Relaxed structures from a DFT study of MgCp2 adsorbed on chlorinated monoclinic HfO2(-111), with 2.3 terminal Cl and 6.9 bridging Cl per nm²

They can include metastable forms and reference structures, such as a clean host or a free molecule. Learned potentials proposed many of the starting structures, and made any amorphous part.

A slab (C10Cl24H10Hf36MgO60), relaxed in r2SCAN+rVV10 with the first 42 atoms held:
141
Lattice="11.8704 0 0 -4.9449 11.0328 0 0 0 32" pbc="T T F"
Cl 4.511 2.11 5
Cl -1.092 5.788 5.001
Cl 5.171 9.465 5
Cl -0.351 2.509 5.469
Cl 5.913 6.187 5.468
Cl 0.31 9.863 5.469
Cl 7.944 3.608 5.684
Cl 2.34 7.286 5.684
Cl -3.265 10.963 5.684
Cl 7.888 0.628 5.99
Cl 2.283 4.305 5.99
Cl -3.322 7.982 5.99
O 10.39 0.469 7.192
Hf 9.594 2.335 7.177
O 4.785 4.146 7.191
Hf 3.989 6.012 7.177
O -0.821 7.824 7.192
Hf -1.616 9.69 7.177
Hf 3.752 2.41 7.281
Hf -1.853 6.087 7.281
Hf 4.412 9.765 7.281
O 4.139 0.48 7.472
O -1.466 4.158 7.473
O 4.799 7.835 7.473
Hf 6.124 0.074 7.667
Hf 0.519 3.752 7.667
Hf 6.784 7.429 7.666
O 1.78 2.051 7.759
O 8.045 5.729 7.76
O 2.44 9.406 7.759
Hf 0.452 0.42 7.875
Hf 6.717 4.098 7.874
Hf 1.112 7.775 7.874
O 5.896 2.092 8.122
O 0.29 5.77 8.122
O 6.556 9.447 8.122
O -0.585 2.196 8.509
O 5.681 5.873 8.509
O 0.076 9.551 8.509
O 8.383 2.891 8.671
O 2.777 6.569 8.671
O -2.828 10.246 8.671
O 3.76 2.922 9.387
O -1.845 6.599 9.389
O 4.42 10.276 9.388
O 6.624 0.19 9.747
O 1.019 3.869 9.747
O 7.284 7.545 9.748
O 0.229 0.287 9.986
O 6.495 3.967 9.985
O 0.889 7.645 9.985
Hf 5.439 2.032 10.283
Hf -0.167 5.71 10.283
Hf 6.099 9.387 10.284
O -1.414 4.087 10.447
O 4.191 0.409 10.45
O 4.853 7.764 10.45
Hf -0.273 2.316 10.622
Hf 5.993 5.992 10.623
Hf 0.387 9.67 10.623
Hf 8.528 3.478 10.667
Hf 2.923 7.156 10.665
Hf -2.683 10.832 10.668
O 9.672 1.691 10.829
O 4.067 5.369 10.83
O -1.538 9.045 10.831
Hf 8.43 0.062 10.981
Hf 2.824 3.738 10.979
Hf -2.782 7.416 10.982
O 1.754 1.819 11.292
O 8.02 5.498 11.297
O 2.415 9.176 11.295
O 7.238 1.909 11.514
O 1.634 5.588 11.513
O -3.971 9.261 11.517
O 4.497 2.841 11.882
O -1.109 6.518 11.886
O 5.156 10.197 11.885
O -0.128 2.907 12.639
O 6.143 6.583 12.644
O 0.536 10.26 12.643
O 8.847 3.586 12.75
O 3.243 7.267 12.75
O -2.365 10.938 12.752
O 7.976 0.002 13.145
O 2.372 3.68 13.141
O -3.233 7.354 13.148
Hf 1.544 1.68 13.411
Hf 7.815 5.352 13.415
Hf 2.208 9.036 13.411
O 0.207 0.053 13.503
O 6.469 3.737 13.502
O 0.869 7.42 13.502
Hf 7.731 2.025 13.568
Hf 2.126 5.702 13.563
Hf -3.478 9.376 13.571
O 9.715 1.622 13.814
O 4.109 5.301 13.815
O -1.495 8.975 13.819
Hf 4.497 3.369 13.989
Hf -1.102 7.042 13.989
Hf 5.161 10.725 13.992
O 3.461 1.629 14.115
Hf -1.348 3.439 14.147
O -2.142 5.304 14.126
Hf 4.912 7.122 14.137
O 4.123 8.985 14.12
Hf -0.696 10.799 14.137
Cl 0.386 5.147 15.246
Cl 5.983 1.462 15.26
Cl 6.647 8.823 15.269
Cl 0.33 2.171 15.584
Cl 6.577 5.846 15.609
Cl 0.975 9.521 15.607
Cl 8.564 3.259 15.796
Cl 2.986 6.936 15.817
Cl -2.619 10.616 15.818
Cl 3.802 3.662 16.295
Cl -1.808 7.337 16.299
Cl 4.451 11.021 16.294
H -1.386 4.867 18.036
C -0.744 4.035 18.296
H 1.292 4.959 18.303
C 0.668 4.088 18.444
H 9.698 2.331 18.512
C -1.16 2.704 18.558
C 1.121 2.792 18.795
C -0.009 1.937 18.867
H 2.15 2.503 18.951
H 0.006 0.88 19.09
Mg -0.245 3.561 20.517
H -1.479 6.001 21.826
C -1.009 5.069 22.104
H 9.135 3.662 22.244
C -1.672 3.834 22.323
C 0.376 4.868 22.328
H 1.147 5.621 22.253
C -0.696 2.87 22.683
C 0.57 3.509 22.686
H 10.985 1.836 22.928
H 1.514 3.046 22.933

A slab (C10Cl24H10Hf36MgO60), relaxed in r2SCAN+rVV10 with the first 42 atoms held:
141
Lattice="11.8704 0 0 -4.9449 11.0328 0 0 0 32" pbc="T T F"
Cl 4.511 2.11 5
Cl -1.092 5.788 5.001
Cl 5.171 9.465 5
Cl -0.351 2.509 5.469
Cl 5.913 6.187 5.468
Cl 0.31 9.863 5.469
Cl 7.944 3.608 5.684
Cl 2.34 7.286 5.684
Cl -3.265 10.963 5.684
Cl 7.888 0.628 5.99
Cl 2.283 4.305 5.99
Cl -3.322 7.982 5.99
O 10.39 0.469 7.192
Hf 9.594 2.335 7.177
O 4.785 4.146 7.191
Hf 3.989 6.012 7.177
O -0.821 7.824 7.192
Hf -1.616 9.69 7.177
Hf 3.752 2.41 7.281
Hf -1.853 6.087 7.281
Hf 4.412 9.765 7.281
O 4.139 0.48 7.472
O -1.466 4.158 7.473
O 4.799 7.835 7.473
Hf 6.124 0.074 7.667
Hf 0.519 3.752 7.667
Hf 6.784 7.429 7.666
O 1.78 2.051 7.759
O 8.045 5.729 7.76
O 2.44 9.406 7.759
Hf 0.452 0.42 7.875
Hf 6.717 4.098 7.874
Hf 1.112 7.775 7.874
O 5.896 2.092 8.122
O 0.29 5.77 8.122
O 6.556 9.447 8.122
O -0.585 2.196 8.509
O 5.681 5.873 8.509
O 0.076 9.551 8.509
O 8.383 2.891 8.671
O 2.777 6.569 8.671
O -2.828 10.246 8.671
O 3.76 2.921 9.388
O -1.845 6.598 9.389
O 4.42 10.277 9.388
O 6.624 0.192 9.747
O 1.018 3.867 9.748
O 7.284 7.545 9.747
O 0.229 0.289 9.986
O 6.495 3.966 9.986
O 0.888 7.643 9.986
Hf 5.439 2.032 10.283
Hf -0.167 5.71 10.284
Hf 6.098 9.387 10.284
O 4.191 0.409 10.449
O -1.414 4.086 10.452
O 4.852 7.764 10.451
Hf -0.274 2.315 10.623
Hf 5.993 5.993 10.622
Hf 0.387 9.671 10.623
Hf 8.527 3.475 10.668
Hf 2.922 7.154 10.666
Hf -2.683 10.832 10.668
O 9.672 1.691 10.83
O 4.068 5.369 10.825
O -1.538 9.045 10.83
Hf 8.429 0.062 10.982
Hf 2.823 3.74 10.98
Hf -2.781 7.416 10.981
O 1.754 1.819 11.296
O 8.021 5.496 11.296
O 2.415 9.176 11.29
O 7.237 1.909 11.518
O 1.634 5.585 11.516
O -3.972 9.263 11.517
O 4.496 2.843 11.884
O -1.109 6.517 11.886
O 5.158 10.2 11.883
O -0.127 2.901 12.645
O 6.148 6.587 12.64
O 0.534 10.26 12.64
O 3.239 7.263 12.749
O 8.845 3.585 12.755
O -2.363 10.939 12.752
O 7.974 0.001 13.146
O 2.368 3.676 13.139
O -3.23 7.356 13.147
Hf 1.547 1.676 13.412
Hf 7.813 5.355 13.411
Hf 2.207 9.032 13.407
O 0.208 0.056 13.508
O 6.474 3.739 13.506
O 0.869 7.406 13.505
Hf 7.725 2.021 13.576
Hf 2.13 5.696 13.572
Hf -3.475 9.378 13.571
O 9.71 1.621 13.817
O 4.117 5.3 13.793
O -1.491 8.977 13.819
Hf 4.499 3.365 13.986
Hf -1.103 7.045 13.991
Hf 5.161 10.724 13.991
O 3.462 1.627 14.115
Hf -1.357 3.442 14.139
O -2.146 5.307 14.126
Hf 4.912 7.121 14.13
O 4.126 8.984 14.11
Hf -0.687 10.8 14.146
Cl 5.975 1.484 15.273
Cl 0.38 5.142 15.264
Cl 6.65 8.81 15.261
Cl 0.31 2.164 15.608
Cl 6.568 5.833 15.609
Cl 1 9.53 15.583
Cl 8.592 3.25 15.823
Cl 2.99 6.941 15.81
Cl -2.625 10.612 15.812
Cl 3.698 3.695 16.253
Cl -1.797 7.346 16.301
Cl 4.47 11.005 16.297
H 3.562 1.434 18.365
C 4.587 1.11 18.47
H 5.707 3.038 18.509
H -0.529 9.916 18.496
C 0.094 10.799 18.54
C 5.721 1.959 18.55
C 6.874 1.14 18.661
H 7.897 1.483 18.718
H 2.155 9.955 18.706
C 1.508 10.819 18.657
Mg 5.571 0.795 20.558
H 3.13 0.99 22.347
C 4.205 0.92 22.427
H 4.845 3.057 22.442
C 5.11 2.01 22.477
H -0.389 9.751 22.524
C 0.012 10.754 22.52
C 6.327 0.071 22.628
C 6.421 1.486 22.602
H 7.331 2.063 22.678
H 2.207 10.415 22.728

A slab (C10Cl24H10Hf36MgO60), relaxed in r2SCAN+rVV10 with the first 42 atoms held:
141
Lattice="11.8704 0 0 -4.9449 11.0328 0 0 0 32" pbc="T T F"
Cl 4.511 2.11 5
Cl -1.092 5.788 5.001
Cl 5.171 9.465 5
Cl -0.351 2.509 5.469
Cl 5.913 6.187 5.468
Cl 0.31 9.863 5.469
Cl 7.944 3.608 5.684
Cl 2.34 7.286 5.684
Cl -3.265 10.963 5.684
Cl 7.888 0.628 5.99
Cl 2.283 4.305 5.99
Cl -3.322 7.982 5.99
O 10.39 0.469 7.192
Hf 9.594 2.335 7.177
O 4.785 4.146 7.191
Hf 3.989 6.012 7.177
O -0.821 7.824 7.192
Hf -1.616 9.69 7.177
Hf 3.752 2.41 7.281
Hf -1.853 6.087 7.281
Hf 4.412 9.765 7.281
O 4.139 0.48 7.472
O -1.466 4.158 7.473
O 4.799 7.835 7.473
Hf 6.124 0.074 7.667
Hf 0.519 3.752 7.667
Hf 6.784 7.429 7.666
O 1.78 2.051 7.759
O 8.045 5.729 7.76
O 2.44 9.406 7.759
Hf 0.452 0.42 7.875
Hf 6.717 4.098 7.874
Hf 1.112 7.775 7.874
O 5.896 2.092 8.122
O 0.29 5.77 8.122
O 6.556 9.447 8.122
O -0.585 2.196 8.509
O 5.681 5.873 8.509
O 0.076 9.551 8.509
O 8.383 2.891 8.671
O 2.777 6.569 8.671
O -2.828 10.246 8.671
O 3.76 2.922 9.389
O -1.846 6.599 9.387
O 4.42 10.276 9.389
O 6.624 0.19 9.747
O 1.019 3.868 9.747
O 7.284 7.546 9.747
O 0.23 0.289 9.986
O 6.494 3.966 9.985
O 0.89 7.645 9.985
Hf 5.439 2.032 10.284
Hf -0.168 5.711 10.283
Hf 6.099 9.387 10.284
O 4.852 7.764 10.45
O 4.192 0.41 10.452
O -1.413 4.087 10.452
Hf -0.272 2.316 10.623
Hf 5.992 5.992 10.621
Hf 0.387 9.671 10.622
Hf 8.528 3.476 10.667
Hf 2.923 7.154 10.666
Hf -2.683 10.832 10.668
O 9.673 1.69 10.828
O 4.067 5.369 10.828
O -1.538 9.048 10.827
Hf 8.43 0.061 10.981
Hf 2.824 3.739 10.982
Hf -2.782 7.419 10.98
O 1.755 1.821 11.297
O 8.021 5.497 11.293
O 2.415 9.175 11.295
O 7.238 1.907 11.517
O 1.633 5.586 11.516
O -3.972 9.265 11.519
O 4.496 2.843 11.884
O -1.108 6.525 11.881
O 5.158 10.197 11.886
O -0.122 2.905 12.644
O 6.142 6.582 12.639
O 0.54 10.263 12.643
O 8.845 3.582 12.749
O 3.241 7.263 12.749
O -2.367 10.943 12.753
O 7.978 0 13.145
O 2.37 3.68 13.149
O -3.237 7.357 13.142
Hf 1.547 1.678 13.414
Hf 7.815 5.354 13.408
Hf 2.207 9.033 13.41
O 0.208 0.059 13.513
O 6.474 3.733 13.506
O 0.869 7.416 13.505
Hf 7.735 2.021 13.572
Hf 2.126 5.702 13.571
Hf -3.479 9.377 13.578
O 9.72 1.622 13.81
O 4.112 5.299 13.81
O -1.492 8.98 13.798
Hf 4.503 3.369 13.989
Hf -1.107 7.048 13.987
Hf 5.159 10.722 13.992
O 3.463 1.632 14.119
Hf -1.352 3.443 14.139
O -2.137 5.304 14.101
Hf 4.914 7.121 14.134
O 4.121 8.982 14.119
Hf -0.695 10.8 14.135
Cl 5.988 1.46 15.264
Cl 0.373 5.16 15.271
Cl 6.639 8.829 15.273
Cl 0.321 2.178 15.611
Cl 6.592 5.852 15.595
Cl 0.967 9.513 15.61
Cl 8.589 3.265 15.808
Cl 2.985 6.927 15.805
Cl -2.617 10.615 15.811
Cl 3.816 3.668 16.299
Cl -1.879 7.348 16.261
Cl 4.423 11.03 16.283
H 0.6 7.165 17.81
H 4.335 8.613 17.918
H 1.611 4.663 17.968
H 5.198 6.046 18.018
C 0.808 6.613 18.715
C 1.323 5.293 18.798
C 4.522 8.029 18.807
C 4.988 6.689 18.86
Mg 2.867 6.723 19.784
C 0.585 7.08 20.035
C 4.354 8.485 20.139
C 1.417 4.946 20.169
C 5.109 6.321 20.224
H 0.178 8.043 20.306
H 4.025 9.471 20.433
H 1.767 4.002 20.56
H 5.449 5.364 20.593
C 0.962 6.05 20.934
C 4.715 7.43 21.014
H 0.897 6.091 22.011
H 4.708 7.469 22.094

A slab (C10Cl24H10Hf36MgO60), relaxed in r2SCAN+rVV10 with the first 42 atoms held:
141
Lattice="11.8704 0 0 -4.9449 11.0328 0 0 0 32" pbc="T T F"
Cl 4.511 2.11 5
Cl -1.092 5.788 5.001
Cl 5.171 9.465 5
Cl -0.351 2.509 5.469
Cl 5.913 6.187 5.468
Cl 0.31 9.863 5.469
Cl 7.944 3.608 5.684
Cl 2.34 7.286 5.684
Cl -3.265 10.963 5.684
Cl 7.888 0.628 5.99
Cl 2.283 4.305 5.99
Cl -3.322 7.982 5.99
O 10.39 0.469 7.192
Hf 9.594 2.335 7.177
O 4.785 4.146 7.191
Hf 3.989 6.012 7.177
O -0.821 7.824 7.192
Hf -1.616 9.69 7.177
Hf 3.752 2.41 7.281
Hf -1.853 6.087 7.281
Hf 4.412 9.765 7.281
O 4.139 0.48 7.472
O -1.466 4.158 7.473
O 4.799 7.835 7.473
Hf 6.124 0.074 7.667
Hf 0.519 3.752 7.667
Hf 6.784 7.429 7.666
O 1.78 2.051 7.759
O 8.045 5.729 7.76
O 2.44 9.406 7.759
Hf 0.452 0.42 7.875
Hf 6.717 4.098 7.874
Hf 1.112 7.775 7.874
O 5.896 2.092 8.122
O 0.29 5.77 8.122
O 6.556 9.447 8.122
O -0.585 2.196 8.509
O 5.681 5.873 8.509
O 0.076 9.551 8.509
O 8.383 2.891 8.671
O 2.777 6.569 8.671
O -2.828 10.246 8.671
O 3.759 2.922 9.387
O -1.845 6.599 9.389
O 4.42 10.276 9.389
O 6.624 0.19 9.747
O 1.019 3.869 9.747
O 7.284 7.545 9.747
O 0.229 0.288 9.985
O 6.495 3.967 9.985
O 0.89 7.644 9.986
Hf 5.438 2.033 10.283
Hf -0.166 5.71 10.285
Hf 6.099 9.387 10.284
O -1.413 4.087 10.449
O 4.192 0.409 10.451
O 4.852 7.765 10.452
Hf -0.273 2.315 10.621
Hf 5.992 5.993 10.623
Hf 0.388 9.671 10.623
Hf 8.528 3.477 10.666
Hf 2.922 7.155 10.668
Hf -2.682 10.831 10.667
O 9.672 1.691 10.828
O 4.067 5.37 10.826
O -1.537 9.046 10.828
Hf 8.429 0.062 10.982
Hf 2.824 3.741 10.981
Hf -2.781 7.417 10.981
O 1.756 1.819 11.293
O 8.021 5.497 11.295
O 2.415 9.176 11.296
O 7.238 1.908 11.516
O 1.633 5.588 11.518
O -3.972 9.262 11.517
O 4.497 2.847 11.881
O -1.108 6.519 11.885
O 5.157 10.197 11.884
O -0.122 2.905 12.638
O 6.144 6.584 12.643
O 0.538 10.261 12.643
O 8.846 3.586 12.749
O -2.365 10.938 12.749
O 3.238 7.266 12.752
O 7.975 0.002 13.149
O 2.369 3.678 13.142
O -3.233 7.355 13.144
Hf 1.55 1.676 13.409
Hf 7.813 5.354 13.41
Hf 2.207 9.033 13.414
O 0.209 0.056 13.506
O 6.474 3.737 13.505
O 0.868 7.414 13.511
Hf 7.731 2.023 13.571
Hf 2.127 5.699 13.577
Hf -3.475 9.376 13.572
O 9.719 1.621 13.805
O 4.113 5.302 13.799
O -1.49 8.978 13.809
Hf 4.499 3.371 13.989
Hf -1.106 7.045 13.991
Hf 5.163 10.724 13.989
O 3.469 1.627 14.101
Hf -1.351 3.443 14.132
O -2.145 5.305 14.12
Hf 4.91 7.122 14.136
O 4.124 8.987 14.119
Hf -0.691 10.799 14.139
Cl 5.981 1.479 15.273
Cl 0.373 5.152 15.272
Cl 6.649 8.816 15.264
Cl 0.324 2.174 15.596
Cl 6.574 5.835 15.61
Cl 0.98 9.531 15.61
Cl 8.59 3.242 15.8
Cl 2.988 6.936 15.811
Cl -2.621 10.623 15.807
Cl 3.733 3.669 16.264
Cl -1.848 7.358 16.28
Cl 4.472 11.024 16.298
H -1.78 4.879 17.717
H 6.281 3.53 17.753
H 7.256 1.035 18.103
H -0.967 2.317 18.088
C 6.494 3.051 18.697
C -1.61 4.383 18.661
C 6.99 1.735 18.882
C -1.174 3.046 18.857
Mg 8.565 3.218 19.741
C -1.783 4.978 19.936
C 6.291 3.628 19.976
H -2.095 5.996 20.12
H 5.899 4.616 20.17
C 7.093 1.5 20.277
C -1.076 2.819 20.253
H 7.434 0.586 20.741
H -0.76 1.9 20.724
C -1.455 4.012 20.92
C 6.661 2.669 20.953
H 6.608 2.801 22.024
H -1.473 4.163 21.989
